Relaxed crystal structures

TlCuS2 (I-42d), relaxed in PBE:
{"group": "I-42d", "cell": {"a": 5.689, "c": 11.395}, "sites": [["Tl", "4a", 0, 0, 0], ["Cu", "4b", 0, 0, 0.5], ["S", "8d", 0.2987, 0.25, 0.125]]}

CuS2 (Pa-3), relaxed in PBE:
{"group": "Pa-3", "cell": {"a": 5.821}, "sites": [["Cu", "4a", 0, 0, 0], ["S", "8c", 0.3988, 0.3988, 0.3988]]}

CuS (P63/mmc), relaxed in PBE:
{"group": "P6_3/mmc", "cell": {"a": 3.805, "c": 16.502}, "sites": [["Cu", "2d", "1/3", "2/3", 0.75], ["Cu", "4f", "1/3", "2/3", 0.107], ["S", "2c", "1/3", "2/3", 0.25], ["S", "4e", 0, 0, 0.0643]]}

Cu3AsS4 (I-42m), relaxed in PBE:
{"group": "I-42m", "cell": {"a": 5.323, "c": 10.595}, "sites": [["As", "2a", 0, 0, 0], ["Cu", "2b", 0, 0, 0.5], ["Cu", "4d", 0, 0.5, 0.25], ["S", "8i", 0.251, 0.251, 0.1273]]}

CuS6 (C2), relaxed in PBE:
{"group": "C2", "cell": {"a": 36.957, "b": 5.308, "c": 5.545, "beta": 74.13}, "sites": [["Cu", "4c", 0.2518, 0.1528, -0.0166], ["S", "4c", 0.0141, 0.1082, 0.1375], ["S", "4c", 0.0562, 0.8381, 0.0453], ["S", "4c", 0.1029, -0.0035, 0.7981], ["S", "4c", 0.1332, 0.1932, 0.0068], ["S", "4c", 0.165, 0.9467, 0.1403], ["S", "4c", 0.2163, 0.8998, 0.8431]]}

CuS2 (P-421m), relaxed in PBE:
{"group": "P-42_1m", "cell": {"a": 5.484, "c": 4.665}, "sites": [["Cu", "2a", 0, 0, 0], ["S", "4e", 0.1325, 0.6325, 0.1543]]}

CuS2 (Pnnm), relaxed in PBE:
{"group": "Pnnm", "cell": {"a": 4.717, "b": 5.849, "c": 3.637}, "sites": [["Cu", "2a", 0, 0, 0], ["S", "4g", 0.174, 0.3957, 0]]}

CuS8 (P21212), relaxed in PBE:
{"group": "P2_12_12", "cell": {"a": 5.521, "b": 5.646, "c": 17.465}, "sites": [["Cu", "2a", 0, 0, 0.0013], ["S", "4c", 0.1312, 0.6302, 0.0363], ["S", "4c", 0.4687, 0.181, 0.2294], ["S", "4c", 0.2379, 0.2507, 0.3203], ["S", "4c", 0.4679, 0.3189, 0.4115]]}

CuS2 (P21), relaxed in PBE:
{"group": "P2_1", "cell": {"a": 5.595, "b": 5.565, "c": 8.739, "beta": 90.98}, "sites": [["Cu", "2a", 0.7588, 0, 0.006], ["S", "2a", 0.8763, 0.6173, 0.0806], ["S", "2a", 0.6302, 0.3817, 0.981]]}

Cu2S3 (P-1), relaxed in PBE:
{"group": "P-1", "cell": {"a": 3.734, "b": 6.449, "c": 8.22, "alpha": 105.98, "beta": 90.88, "gamma": 92.09}, "sites": [["Cu", "2i", 0.2255, 0.3318, 0.2746], ["Cu", "2i", 0.7679, 0.85, 0.2667], ["S", "2i", 0.7201, 0.2152, 0.3834], ["S", "2i", 0.2664, 0.6993, 0.3487], ["S", "2i", 0.0729, 0.158, 0.002]]}

Cu3TeS4 (P-43m), relaxed in PBE:
{"group": "P-43m", "cell": {"a": 5.462}, "sites": [["Cu", "3c", 0, 0.5, 0.5], ["Te", "1a", 0, 0, 0], ["S", "4e", 0.2725, 0.2725, 0.2725]]}
